Relaxed point defects in TiHf2O6 (Pbcn)

Each is one defect in a periodic cell, named by the atoms that it adds and removes. Nearby atoms may have rearranged, and its site needn't be the most stable one. Unless it was free, the lattice is the bulk crystal's, which may come from another functional.

O in place of one Hf atom (Hf31O97Ti16, charge -4), loosely relaxed in r2SCAN:
144
Lattice="0 -11.1933 0 0 -5.5966 10.1924 -14.4359 0 0" pbc="T T T"
O -10.691 -0.559 0.13
O -10.946 -8.954 0.155
O -10.725 -6.172 0.244
O -6.147 -8.973 0.275
O -6.146 -3.386 0.303
O -10.915 -3.329 0.319
O -1.09 -0.58 0.304
O -1.068 -6.176 0.395
O -1.314 -9.056 0.55
O -5.975 -6.239 0.529
O -5.954 -0.645 0.535
O -1.256 -3.432 0.558
Hf -9.701 -10.141 1.196
Hf -9.599 -4.604 1.166
Ti -14.367 -10.226 1.309
Hf -12.047 -7.454 1.296
Ti -7.25 -7.465 1.256
Ti -14.386 -4.617 1.324
Ti -7.222 -1.865 1.256
Hf -11.912 -1.628 1.335
Hf -4.877 -10.115 1.375
Hf -2.353 -7.374 1.374
Hf -4.874 -4.547 1.371
Hf -2.322 -1.742 1.384
O -13.248 -8.998 1.839
O -8.434 -11.875 1.988
O -8.472 -6.299 2.023
O -13.106 -3.469 2.027
O -8.202 -9.062 2.118
O -8.232 -3.441 2.139
O -13.471 -11.844 2.153
O -13.364 -6.169 2.225
O -3.756 -6.175 2.249
O -3.738 -11.754 2.253
O -3.48 -8.986 2.288
O -3.497 -3.364 2.262
O -10.833 -11.076 2.523
O -10.704 -7.961 2.637
O -6.079 -7.873 2.807
O -10.725 -5.167 2.757
O -1.081 -4.973 2.879
O -10.841 -2.44 2.869
O -6.149 -2.236 2.874
O -0.999 -10.572 2.961
O -5.951 -10.568 3.076
O -1.319 -7.742 3.099
O -5.965 -4.976 3.082
O -1.312 -2.131 3.12
Hf -9.622 -12.229 3.687
Ti -14.393 -12.089 3.849
Ti -7.211 -9.331 3.774
Hf -9.659 -6.745 3.75
Ti -0.024 -6.543 3.833
Hf -12.049 -3.989 3.768
Ti -7.24 -3.761 3.805
Hf -4.859 -12.249 3.904
Hf -4.851 -6.668 3.909
Hf -2.35 -3.826 3.923
Hf -2.334 -9.45 3.956
O -13.206 -13.462 4.436
O -8.546 -10.482 4.482
O -8.531 -4.919 4.516
O -8.032 -7.674 4.589
O -13.322 -7.625 4.644
O -8.261 -13.413 4.714
O -13.506 -4.961 4.734
O -3.525 -13.433 4.841
O -3.763 -10.624 4.809
O -3.483 -7.833 4.841
O -3.765 -5.022 4.786
O -13.299 -11.031 5.067
O -10.918 -5.935 5.235
O -10.165 -8.317 5.341
O -10.633 -11.81 5.387
O -1.168 -11.763 5.441
O -11.341 -9.252 5.395
O -6.157 -9.013 5.426
O -1.146 -6.146 5.44
O -6.188 -3.413 5.439
O -11.009 -3.282 5.381
O -5.975 -11.851 5.61
O -5.914 -6.258 5.637
O -1.255 -9.053 5.658
O -1.309 -3.434 5.66
Hf -12.235 -12.798 6.11
Hf -9.636 -10.158 6.243
Hf -12.089 -7.412 6.185
Hf -9.636 -4.474 6.209
Ti -7.243 -13.044 6.347
Ti -7.203 -7.461 6.328
Ti -14.422 -10.305 6.421
Ti -0.033 -4.669 6.369
Hf -2.368 -12.951 6.497
Hf -4.859 -10.152 6.48
Hf -2.329 -7.36 6.505
Hf -4.86 -4.552 6.46
O -13.241 -14.59 7.037
O -8.527 -6.251 6.976
O -8.497 -11.823 7.081
O -13.234 -9.038 7.194
O -8.312 -14.554 7.277
O -8.247 -8.991 7.256
O -13.376 -6.195 7.266
O -3.501 -14.577 7.386
O -13.43 -11.789 7.42
O -3.784 -11.781 7.36
O -3.481 -8.979 7.381
O -3.741 -6.171 7.368
O -11.049 -13.346 7.83
O -10.71 -10.576 7.947
O -10.973 -7.815 7.915
O -10.7 -4.984 7.867
O -6.179 -13.401 7.955
O -1.11 -10.639 8.013
O -6.148 -7.804 7.955
O -1.076 -5.029 7.979
O -1.292 -13.357 8.218
O -5.97 -10.55 8.173
O -1.248 -7.755 8.208
O -5.989 -4.955 8.158
Hf -12.114 -14.971 8.726
Hf -9.568 -6.62 8.738
Hf -9.662 -12.259 8.78
Ti -7.25 -14.934 8.907
Hf -12.089 -9.375 8.884
Ti -7.243 -9.342 8.891
Hf -2.344 -15.071 9.04
Hf -4.89 -12.265 9.028
Ti -0.011 -12.158 8.996
Hf -2.339 -9.441 9.047
Hf -4.866 -6.654 9.025
Ti -14.372 -6.535 8.953
O -8.508 -16.106 9.642
O -8.495 -10.532 9.631
O -13.162 -13.308 9.654
O -13.106 -7.662 9.749
O -13.409 -16.149 9.772
O -8.269 -13.365 9.802
O -8.245 -7.769 9.782
O -3.775 -16.22 9.905
O -3.51 -13.437 9.918
O -3.755 -10.631 9.903
O -13.424 -10.548 9.856
O -3.483 -7.824 9.917

O in place of one Hf atom (Hf31O97Ti16, charge -6), loosely relaxed in r2SCAN:
144
Lattice="0 -11.1933 0 0 -5.5966 10.1924 -14.4359 0 0" pbc="T T T"
O -10.686 -0.574 0.113
O -10.955 -8.964 0.228
O -6.224 -9 0.187
O -10.752 -6.165 0.272
O -10.944 -3.333 0.327
O -1.141 -0.547 0.31
O -1.059 -6.184 0.434
O -6.154 -3.388 0.354
O -1.303 -9.028 0.546
O -5.988 -6.252 0.502
O -1.287 -3.413 0.551
O -5.996 -0.619 0.565
Ti -7.26 -7.513 1.144
Hf -9.684 -10.202 1.189
Hf -9.616 -4.598 1.2
Ti -14.386 -10.197 1.311
Ti -14.429 -4.611 1.285
Ti -7.222 -1.863 1.261
Hf -11.938 -1.606 1.314
Hf -12.007 -7.454 1.385
Hf -2.395 -7.364 1.407
Hf -4.869 -4.578 1.376
Hf -2.379 -1.706 1.39
Hf -4.993 -10.006 1.488
O -13.259 -8.976 1.866
O -8.449 -6.282 1.926
O -8.462 -11.877 1.966
O -13.16 -3.432 1.983
O -13.5 -11.834 2.155
O -8.276 -8.993 2.153
O -8.266 -3.423 2.171
O -3.79 -11.741 2.277
O -3.386 -9.047 2.251
O -3.83 -6.221 2.265
O -13.324 -6.108 2.264
O -3.512 -3.374 2.26
O -10.857 -11.09 2.503
O -5.838 -8.191 2.518
O -10.693 -7.882 2.755
O -10.668 -5.161 2.852
O -1.085 -4.949 2.885
O -10.897 -2.442 2.852
O -6.165 -2.25 2.894
O -1.002 -10.556 2.979
O -6.037 -10.623 3.147
O -1.343 -7.716 3.121
O -5.99 -4.98 3.07
O -1.352 -2.114 3.118
Hf -9.631 -12.249 3.686
Hf -9.383 -6.794 3.75
Hf -12.112 -3.986 3.668
Ti -14.423 -12.089 3.849
Ti -7.281 -9.248 3.813
Ti -0.037 -6.53 3.84
Ti -7.248 -3.728 3.817
Hf -4.899 -12.246 3.921
Hf -5.099 -6.722 3.905
Hf -2.383 -3.839 3.938
Hf -2.361 -9.445 3.965
O -7.209 -7.204 4.129
O -13.239 -13.472 4.437
O -8.522 -10.642 4.41
O -8.512 -4.932 4.518
O -13.395 -7.681 4.617
O -8.291 -13.444 4.711
O -3.787 -10.624 4.813
O -3.576 -7.845 4.819
O -3.795 -5.054 4.765
O -13.442 -5.01 4.781
O -3.545 -13.452 4.858
O -13.33 -11.042 5.064
O -8.801 -8.34 5.099
O -10.692 -6.232 5.331
O -10.651 -11.815 5.374
O -1.165 -6.133 5.448
O -11.068 -3.387 5.355
O -6.187 -3.418 5.428
O -1.201 -11.768 5.451
O -11.183 -9.091 5.548
O -6.235 -9.078 5.483
O -5.979 -11.873 5.646
O -1.292 -9.053 5.673
O -1.313 -3.447 5.659
O -5.83 -6.276 5.8
Hf -12.238 -12.809 6.102
Hf -9.617 -10.035 6.112
Hf -12.109 -7.506 6.126
Ti -7.296 -7.507 6.223
Hf -9.677 -4.549 6.191
Ti -7.29 -13.039 6.353
Ti -0.006 -10.317 6.427
Ti -0.019 -4.687 6.409
Hf -4.859 -4.566 6.435
Hf -2.369 -12.987 6.514
Hf -4.878 -10.171 6.49
Hf -2.399 -7.353 6.456
O -8.492 -6.235 6.997
O -13.24 -14.597 7.069
O -8.493 -11.827 7.08
O -8.333 -14.59 7.216
O -13.283 -9.056 7.212
O -13.439 -6.206 7.279
O -3.51 -14.579 7.412
O -13.457 -11.82 7.409
O -3.788 -11.787 7.356
O -3.513 -8.973 7.375
O -8.325 -8.949 7.399
O -3.696 -6.139 7.437
O -11.055 -13.328 7.84
O -6.211 -13.401 7.945
O -10.702 -10.531 7.933
O -11.029 -7.765 7.943
O -10.712 -4.97 7.887
O -1.128 -10.628 8.033
O -6.19 -7.8 7.984
O -1.071 -4.981 8.012
O -1.308 -13.349 8.245
O -5.973 -10.556 8.191
O -1.298 -7.726 8.187
O -5.999 -4.946 8.151
Hf -9.561 -6.662 8.714
Ti -7.294 -14.967 8.831
Hf -12.102 -14.947 8.764
Hf -9.692 -12.156 8.756
Hf -12.079 -9.361 8.863
Ti -7.244 -9.313 8.908
Ti -14.404 -6.525 8.936
Hf -4.901 -12.28 9.007
Ti -0.011 -12.17 9.011
Hf -2.362 -9.405 9.031
Hf -4.916 -6.611 9.038
Hf -2.4 -15.099 9.088
O -8.528 -16.12 9.626
O -13.152 -13.287 9.686
O -8.513 -10.516 9.663
O -13.142 -7.647 9.745
O -13.404 -16.142 9.795
O -8.307 -13.355 9.752
O -13.447 -10.529 9.84
O -8.26 -7.766 9.831
O -3.53 -13.428 9.933
O -3.749 -10.633 9.901
O -3.523 -7.803 9.922
O -3.851 -16.174 9.969

O in place of one Hf atom (Hf31O97Ti16, charge -1, atomic moments summing to 0.9 μB), loosely relaxed in r2SCAN:
144
Lattice="0 -11.1933 0 0 -5.5966 10.1924 -14.4359 0 0" pbc="T T T"
O -10.702 -0.534 0.107
O -10.932 -8.954 0.235
O -6.152 -8.981 0.33
O -10.726 -6.152 0.305
O -6.148 -3.402 0.328
O -10.905 -3.297 0.281
O -1.104 -0.584 0.338
O -1.011 -6.184 0.378
O -5.945 -6.255 0.535
O -1.279 -3.427 0.538
O -5.937 -0.65 0.542
O -1.321 -9.033 0.551
Hf -9.637 -10.171 1.199
Hf -9.601 -4.556 1.187
Ti -14.397 -10.172 1.326
Ti -7.211 -7.461 1.266
Ti -14.414 -4.609 1.281
Ti -7.201 -1.864 1.268
Hf -11.932 -1.597 1.292
Hf -4.854 -10.133 1.373
Hf -12.037 -7.452 1.355
Hf -2.35 -7.336 1.363
Hf -4.863 -4.554 1.393
Hf -2.386 -1.746 1.354
O -13.275 -8.961 1.892
O -8.423 -11.873 1.995
O -8.453 -6.255 1.987
O -13.161 -3.396 1.997
O -13.463 -11.799 2.154
O -8.232 -9.03 2.168
O -13.329 -6.109 2.25
O -8.239 -3.41 2.178
O -3.73 -11.746 2.268
O -3.489 -8.949 2.287
O -3.742 -6.158 2.278
O -3.477 -3.364 2.283
O -10.799 -11.053 2.537
O -10.763 -7.919 2.76
O -10.702 -5.099 2.833
O -10.871 -2.408 2.832
O -6.171 -7.815 2.901
O -1.052 -4.941 2.879
O -6.132 -2.221 2.883
O -1.001 -10.563 2.992
O -5.941 -10.549 3.095
O -1.301 -7.705 3.095
O -5.95 -4.958 3.095
O -1.274 -2.137 3.079
Hf -9.603 -12.256 3.681
Ti -0.035 -12.172 3.725
Hf -9.569 -6.697 3.691
Hf -12.096 -3.906 3.682
Ti -7.227 -9.35 3.792
Ti -0.004 -6.51 3.827
Ti -7.223 -3.742 3.808
Hf -4.85 -12.24 3.927
Hf -2.35 -9.392 3.942
Hf -4.861 -6.651 3.932
Hf -2.369 -3.863 3.953
O -12.075 -9.728 4.379
O -13.137 -13.272 4.517
O -8.546 -10.539 4.509
O -8.467 -4.947 4.532
O -8.257 -13.423 4.74
O -13.322 -7.611 4.67
O -3.433 -13.384 4.813
O -3.713 -10.616 4.825
O -8.292 -7.861 4.758
O -13.409 -4.957 4.796
O -3.767 -5.012 4.822
O -12.989 -10.552 4.887
O -3.474 -7.806 4.851
O -10.641 -11.843 5.404
O -0.901 -11.706 5.447
O -11.233 -9.187 5.367
O -6.159 -8.991 5.426
O -10.691 -6.239 5.358
O -1.132 -6.082 5.433
O -11.004 -3.416 5.373
O -6.141 -3.368 5.432
O -5.96 -11.835 5.631
O -5.956 -6.249 5.637
O -1.247 -3.376 5.633
O -1.253 -9.017 5.671
Hf -9.574 -4.554 6.228
Hf -12.092 -12.967 6.273
Hf -9.516 -10.279 6.315
Ti -7.205 -7.47 6.347
Hf -12.182 -7.268 6.26
Ti -7.202 -13.077 6.352
Ti -0.028 -4.617 6.396
Hf -2.296 -12.889 6.47
Ti -0.071 -10.198 6.548
Hf -4.849 -10.126 6.471
Hf -2.337 -7.292 6.504
Hf -4.857 -4.513 6.495
O -13.189 -14.608 7.124
O -8.491 -11.847 7.122
O -8.46 -6.246 7.058
O -13.219 -8.989 7.169
O -8.266 -14.59 7.273
O -3.455 -14.514 7.339
O -13.381 -11.755 7.308
O -8.276 -9.006 7.289
O -13.392 -6.124 7.334
O -3.723 -11.739 7.356
O -3.483 -8.933 7.37
O -3.748 -6.134 7.367
O -10.926 -7.87 7.809
O -10.947 -13.444 7.911
O -10.713 -10.633 7.943
O -10.7 -5.049 7.859
O -6.148 -13.414 7.961
O -1.102 -10.589 8.008
O -6.159 -7.821 7.967
O -1.089 -5.002 7.983
O -1.247 -13.311 8.194
O -5.949 -10.545 8.175
O -1.259 -7.733 8.202
O -5.961 -4.945 8.182
Hf -9.555 -6.679 8.738
Hf -12.056 -15.065 8.808
Ti -7.252 -14.939 8.928
Hf -9.641 -12.256 8.88
Hf -12.047 -9.375 8.86
Ti -7.224 -9.35 8.929
Hf -2.355 -15.021 9.027
Ti -14.35 -12.166 8.983
Hf -4.865 -12.24 9.003
Hf -2.401 -9.405 9.046
Hf -4.894 -6.628 9.007
Ti -14.426 -6.528 9.011
O -8.488 -16.133 9.639
O -13.117 -13.312 9.65
O -8.496 -10.534 9.658
O -13.103 -7.655 9.704
O -13.419 -16.154 9.837
O -8.255 -13.393 9.823
O -13.406 -10.538 9.815
O -8.239 -7.794 9.811
O -3.751 -16.212 9.901
O -3.493 -13.411 9.905
O -3.736 -10.629 9.921
O -3.508 -7.821 9.908

O in place of one Hf atom (Hf31O97Ti16, charge -3, atomic moments summing to 0.9 μB), loosely relaxed in r2SCAN:
144
Lattice="0 -11.1933 0 0 -5.5966 10.1924 -14.4359 0 0" pbc="T T T"
O -10.969 -8.922 0.086
O -10.734 -0.496 0.139
O -6.151 -8.975 0.29
O -10.752 -6.133 0.254
O -6.167 -3.392 0.31
O -10.917 -3.298 0.277
O -1.112 -0.564 0.347
O -1.045 -6.167 0.406
O -5.963 -6.242 0.534
O -5.948 -0.644 0.534
O -1.317 -9.032 0.559
O -1.273 -3.43 0.556
Hf -9.74 -10.054 1.226
Hf -12.089 -7.432 1.247
Hf -9.625 -4.576 1.171
Ti -7.223 -1.849 1.243
Ti -14.376 -10.181 1.339
Ti -7.225 -7.476 1.262
Ti -14.41 -4.607 1.292
Hf -11.943 -1.606 1.305
Hf -4.858 -10.111 1.366
Hf -2.353 -7.359 1.382
Hf -4.872 -4.551 1.357
Hf -2.357 -1.745 1.39
O -13.256 -8.959 1.885
O -8.442 -11.865 1.954
O -8.459 -6.277 1.987
O -13.141 -3.427 1.984
O -13.469 -11.811 2.166
O -8.199 -9.051 2.162
O -8.26 -3.417 2.151
O -3.741 -11.746 2.261
O -3.476 -8.969 2.292
O -3.738 -6.152 2.259
O -13.326 -6.127 2.261
O -3.505 -3.36 2.262
O -10.66 -7.996 2.484
O -10.803 -11.027 2.566
O -6.089 -7.855 2.832
O -10.717 -5.166 2.811
O -10.875 -2.431 2.831
O -1.023 -4.942 2.925
O -6.169 -2.222 2.878
O -1.005 -10.553 2.98
O -5.927 -10.565 3.069
O -1.302 -7.723 3.105
O -5.957 -4.968 3.074
O -1.322 -2.116 3.115
Hf -9.586 -12.267 3.634
Hf -9.622 -6.785 3.667
Hf -12.123 -3.962 3.699
Ti -14.412 -12.073 3.842
Ti -7.193 -9.372 3.796
Ti -14.427 -6.564 3.839
Ti -7.249 -3.77 3.788
Hf -4.869 -12.247 3.908
Hf -4.848 -6.657 3.91
Hf -2.367 -3.824 3.913
Hf -2.356 -9.438 3.972
O -13.228 -13.472 4.441
O -8.396 -10.639 4.501
O -8.502 -4.976 4.485
O -13.297 -7.686 4.645
O -8.103 -7.745 4.637
O -8.295 -13.478 4.741
O -3.523 -13.426 4.833
O -3.766 -10.624 4.823
O -10.165 -8.809 4.847
O -3.474 -7.818 4.836
O -3.756 -5.019 4.804
O -13.352 -5.076 4.863
O -13.288 -11.007 5.033
O -10.627 -11.817 5.345
O -10.719 -6.231 5.331
O -11.032 -3.39 5.343
O -6.145 -9.012 5.427
O -6.181 -3.421 5.433
O -1.153 -11.749 5.451
O -1.1 -6.142 5.463
O -5.975 -11.872 5.628
O -5.929 -6.259 5.628
O -1.309 -3.416 5.643
O -11.208 -9.076 5.65
O -1.253 -9.036 5.66
Hf -12.226 -12.815 6.106
Hf -9.602 -4.523 6.169
Ti -7.215 -13.107 6.341
Hf -9.507 -10.323 6.28
Ti -7.202 -7.457 6.347
Hf -12.252 -7.195 6.265
Ti -14.4 -10.285 6.388
Ti -0.079 -4.622 6.392
Hf -2.385 -12.929 6.488
Hf -4.868 -10.146 6.494
Hf -2.333 -7.344 6.5
Hf -4.859 -4.554 6.477
O -13.274 -14.54 7.033
O -8.481 -6.253 7.036
O -8.495 -11.894 7.13
O -13.212 -8.981 7.144
O -8.272 -9.012 7.235
O -8.305 -14.604 7.276
O -3.508 -14.555 7.382
O -13.398 -11.751 7.401
O -3.783 -11.766 7.37
O -3.48 -8.967 7.371
O -3.75 -6.169 7.362
O -13.397 -6.054 7.402
O -11.056 -13.362 7.805
O -10.715 -4.994 7.821
O -10.692 -10.603 7.943
O -11.008 -7.759 7.887
O -6.179 -13.424 7.957
O -1.086 -10.604 8.003
O -6.152 -7.824 7.954
O -1.112 -4.993 7.986
O -1.299 -13.32 8.209
O -5.987 -10.557 8.181
O -1.258 -7.728 8.213
O -5.986 -4.964 8.171
Hf -12.141 -15.011 8.683
Hf -9.7 -12.303 8.829
Hf -12.069 -9.363 8.833
Hf -9.592 -6.598 8.758
Ti -7.272 -14.958 8.918
Ti -7.264 -9.342 8.911
Hf -2.365 -15.03 9.047
Hf -4.901 -12.266 9.024
Ti -0.003 -12.125 8.969
Hf -2.353 -9.435 9.03
Hf -4.873 -6.653 9.017
Ti -14.432 -6.518 9.039
O -13.18 -13.305 9.63
O -8.511 -10.527 9.646
O -8.535 -16.092 9.663
O -13.134 -7.653 9.737
O -13.431 -16.124 9.827
O -8.278 -13.384 9.821
O -13.411 -10.526 9.843
O -8.255 -7.766 9.77
O -3.767 -16.219 9.9
O -3.515 -13.422 9.929
O -3.75 -10.63 9.896
O -3.496 -7.826 9.913

O in place of one Hf atom (Hf31O97Ti16, charge -5, atomic moments summing to 0.9 μB), loosely relaxed in r2SCAN:
144
Lattice="0 -11.1933 0 0 -5.5966 10.1924 -14.4359 0 0" pbc="T T T"
O -10.703 -0.56 0.124
O -10.959 -8.953 0.208
O -6.216 -8.999 0.193
O -10.755 -6.154 0.258
O -10.94 -3.327 0.31
O -1.141 -0.552 0.315
O -1.053 -6.182 0.429
O -6.15 -3.391 0.352
O -1.306 -9.026 0.548
O -5.99 -6.253 0.501
O -1.289 -3.417 0.552
O -5.992 -0.621 0.564
Hf -9.706 -10.183 1.197
Ti -7.258 -7.51 1.154
Hf -9.619 -4.59 1.192
Ti -14.387 -10.19 1.316
Ti -14.428 -4.613 1.283
Ti -7.226 -1.855 1.262
Hf -11.951 -1.615 1.31
Hf -12.019 -7.445 1.367
Hf -2.388 -7.359 1.412
Hf -4.874 -4.594 1.391
Hf -2.379 -1.718 1.394
Hf -4.971 -10.006 1.471
O -13.263 -8.967 1.865
O -8.453 -6.282 1.922
O -8.467 -11.877 1.972
O -13.158 -3.432 1.983
O -8.268 -9.015 2.148
O -13.501 -11.834 2.151
O -8.267 -3.423 2.17
O -3.788 -11.744 2.271
O -3.384 -9.042 2.254
O -3.832 -6.227 2.284
O -13.318 -6.103 2.271
O -3.519 -3.379 2.264
O -10.857 -11.086 2.522
O -5.846 -8.178 2.535
O -10.695 -7.894 2.723
O -10.673 -5.16 2.836
O -10.896 -2.448 2.841
O -1.082 -4.961 2.887
O -6.166 -2.256 2.895
O -1.004 -10.561 2.977
O -6.028 -10.622 3.129
O -1.332 -7.72 3.126
O -6.009 -5.009 3.082
O -1.353 -2.126 3.121
Hf -9.638 -12.263 3.68
Hf -9.429 -6.763 3.728
Hf -12.118 -3.992 3.671
Ti -14.425 -12.096 3.839
Ti -7.267 -9.302 3.783
Ti -0.024 -6.54 3.848
Ti -7.255 -3.732 3.816
Hf -4.887 -12.258 3.917
Hf -5.104 -6.743 3.916
Hf -2.389 -3.858 3.934
Hf -2.358 -9.449 3.966
O -7.315 -7.282 4.159
O -13.241 -13.479 4.432
O -8.49 -10.658 4.429
O -8.515 -4.932 4.523
O -13.361 -7.683 4.632
O -8.298 -13.453 4.723
O -3.79 -10.628 4.809
O -3.582 -7.852 4.824
O -3.803 -5.066 4.769
O -13.434 -5.02 4.797
O -3.543 -13.458 4.854
O -13.318 -11.046 5.05
O -8.945 -8.296 5.109
O -10.728 -6.184 5.322
O -11.063 -3.365 5.346
O -10.65 -11.794 5.375
O -1.192 -11.763 5.45
O -1.159 -6.138 5.447
O -6.188 -3.42 5.432
O -6.271 -9.089 5.478
O -11.042 -9.004 5.54
O -5.976 -11.877 5.639
O -1.281 -9.049 5.669
O -1.317 -3.447 5.654
O -5.857 -6.285 5.792
Hf -12.241 -12.809 6.095
Hf -9.536 -10.116 6.16
Hf -12.14 -7.393 6.171
Hf -9.673 -4.524 6.189
Ti -7.301 -7.506 6.279
Ti -7.264 -13.057 6.355
Ti 0.001 -10.319 6.407
Ti -0.038 -4.668 6.406
Hf -4.857 -4.571 6.44
Hf -2.375 -12.978 6.508
Hf -4.882 -10.164 6.482
Hf -2.397 -7.352 6.461
O -8.503 -6.238 7.005
O -13.249 -14.587 7.063
O -8.484 -11.839 7.093
O -13.204 -9.058 7.138
O -8.329 -14.589 7.23
O -13.43 -6.187 7.296
O -3.513 -14.572 7.409
O -13.445 -11.806 7.404
O -3.785 -11.777 7.356
O -8.295 -8.975 7.387
O -3.514 -8.973 7.373
O -3.705 -6.14 7.43
O -11.054 -13.332 7.829
O -6.202 -13.405 7.949
O -10.687 -10.54 7.914
O -10.717 -4.967 7.878
O -1.109 -10.61 8.024
O -6.194 -7.788 7.971
O -11.032 -7.75 7.951
O -1.078 -4.982 8.009
O -1.309 -13.338 8.234
O -5.968 -10.55 8.191
O -1.289 -7.729 8.184
O -6.001 -4.951 8.151
Hf -9.571 -6.641 8.735
Hf -12.116 -14.95 8.757
Ti -7.289 -14.97 8.843
Hf -9.693 -12.188 8.767
Hf -12.069 -9.364 8.849
Ti -7.233 -9.331 8.934
Hf -4.895 -12.274 9.007
Ti -0.01 -12.16 9.003
Hf -2.366 -9.411 9.031
Hf -4.908 -6.611 9.041
Ti -14.419 -6.526 8.964
Hf -2.396 -15.083 9.084
O -8.535 -16.116 9.637
O -13.155 -13.284 9.675
O -8.508 -10.519 9.66
O -13.149 -7.657 9.736
O -13.413 -16.141 9.799
O -8.302 -13.359 9.76
O -13.441 -10.522 9.834
O -8.258 -7.768 9.825
O -3.527 -13.423 9.938
O -3.75 -10.634 9.914
O -3.516 -7.803 9.917
O -3.845 -16.173 9.958

O in place of one Hf atom (Hf31O97Ti16, charge +1, atomic moments summing to 0.8 μB), loosely relaxed in r2SCAN:
144
Lattice="0 -11.1933 0 0 -5.5966 10.1924 -14.4359 0 0" pbc="T T T"
O -10.956 -3.365 0.233
O -10.948 -8.965 0.254
O -6.149 -8.964 0.343
O -10.709 -6.157 0.287
O -1.03 -6.211 0.344
O -1.098 -0.601 0.325
O -10.705 -0.535 0.305
O -6.2 -3.367 0.389
O -1.29 -9.058 0.542
O -5.952 -6.24 0.545
O -1.292 -3.445 0.531
O -5.999 -0.631 0.575
Hf -9.556 -10.086 1.142
Hf -12.068 -1.787 1.125
Hf -9.586 -4.558 1.177
Ti -0.001 -10.248 1.272
Hf -12.014 -7.401 1.314
Ti -7.213 -7.432 1.291
Ti -0.015 -4.661 1.266
Ti -7.277 -1.829 1.296
Hf -4.868 -10.123 1.399
Hf -2.365 -7.331 1.39
Hf -4.879 -4.542 1.397
Hf -2.4 -1.755 1.35
O -13.246 -9.001 1.842
O -8.454 -6.222 2.026
O -13.183 -3.445 1.991
O -13.436 -11.834 2.118
O -8.609 -11.819 2.056
O -8.222 -9.013 2.188
O -13.368 -6.153 2.201
O -8.319 -3.348 2.246
O -3.735 -11.748 2.27
O -3.475 -8.955 2.277
O -3.754 -6.154 2.29
O -3.501 -3.356 2.295
O -10.732 -7.854 2.728
O -10.704 -5.04 2.826
O -1.089 -4.992 2.844
O -10.97 -2.25 2.805
O -10.996 -10.71 2.872
O -6.155 -7.823 2.899
O -6.205 -2.189 2.917
O -0.974 -10.601 2.966
O -5.945 -10.549 3.117
O -1.289 -7.742 3.085
O -5.965 -4.951 3.103
O -1.267 -2.185 3.056
O -11.928 -9.927 3.565
Ti -0.036 -12.24 3.709
Hf -12.082 -3.859 3.702
Hf -9.564 -12.373 3.796
Ti -7.217 -9.343 3.827
Hf -9.573 -6.656 3.752
Ti -14.432 -6.541 3.81
Ti -7.213 -3.754 3.832
Hf -4.852 -12.255 3.927
Hf -2.339 -9.424 3.928
Hf -4.871 -6.66 3.947
Hf -2.376 -3.897 3.947
O -12.703 -10.606 4.28
O -13.162 -13.297 4.546
O -8.536 -10.569 4.508
O -13.278 -7.668 4.579
O -8.463 -4.944 4.585
O -13.411 -4.964 4.748
O -8.282 -13.455 4.817
O -3.432 -13.405 4.804
O -3.704 -10.64 4.826
O -8.237 -7.817 4.752
O -3.483 -7.83 4.83
O -3.763 -5.037 4.839
O -10.94 -3.331 5.345
O -10.683 -11.769 5.4
O -0.872 -11.698 5.414
O -10.733 -6.104 5.364
O -1.118 -6.108 5.416
O -6.143 -3.374 5.439
O -6.163 -8.995 5.45
O -5.947 -11.85 5.645
O -10.796 -8.811 5.574
O -1.25 -3.396 5.617
O -1.268 -9.022 5.652
O -5.959 -6.247 5.661
Hf -12.165 -7.317 6.169
Hf -12.086 -12.969 6.294
Hf -9.496 -10.206 6.298
Hf -9.581 -4.531 6.27
Ti -7.18 -13.06 6.409
Ti -7.216 -7.454 6.384
Ti -0.016 -4.651 6.362
Hf -2.306 -12.911 6.453
Ti -0.132 -10.215 6.546
Hf -4.844 -10.146 6.468
Hf -2.371 -7.294 6.48
Hf -4.862 -4.529 6.497
O -13.18 -9.06 7.046
O -13.173 -14.629 7.106
O -8.451 -11.868 7.138
O -8.497 -6.255 7.117
O -8.256 -14.589 7.324
O -3.458 -14.517 7.336
O -13.376 -11.729 7.265
O -8.25 -8.996 7.319
O -13.409 -6.164 7.284
O -3.714 -11.751 7.366
O -3.497 -8.933 7.359
O -3.758 -6.138 7.392
O -10.946 -13.448 7.921
O -10.678 -10.65 7.925
O -10.967 -7.842 7.856
O -10.694 -5.033 7.937
O -6.142 -13.413 8.003
O -1.121 -10.596 8.009
O -6.18 -7.794 8.015
O -1.086 -5.011 7.973
O -1.243 -13.323 8.174
O -5.938 -10.528 8.197
O -1.279 -7.747 8.175
O -5.971 -4.937 8.199
Hf -12.09 -15.057 8.824
Hf -12.078 -9.471 8.767
Hf -9.598 -6.642 8.811
Ti -7.214 -14.913 8.939
Hf -9.602 -12.255 8.853
Ti -7.21 -9.344 8.941
Ti -0.016 -6.528 8.916
Hf -2.371 -15.03 9.017
Ti -14.377 -12.178 8.969
Hf -4.84 -12.228 9.026
Hf -2.426 -9.396 9.039
Hf -4.91 -6.609 9.041
O -13.157 -7.747 9.594
O -8.498 -16.124 9.685
O -13.13 -13.325 9.655
O -8.476 -10.544 9.665
O -13.414 -16.216 9.813
O -13.424 -10.576 9.793
O -3.763 -16.206 9.921
O -8.277 -13.412 9.872
O -3.474 -13.414 9.911
O -3.747 -10.622 9.936
O -8.294 -7.786 9.866
O -3.529 -7.827 9.917
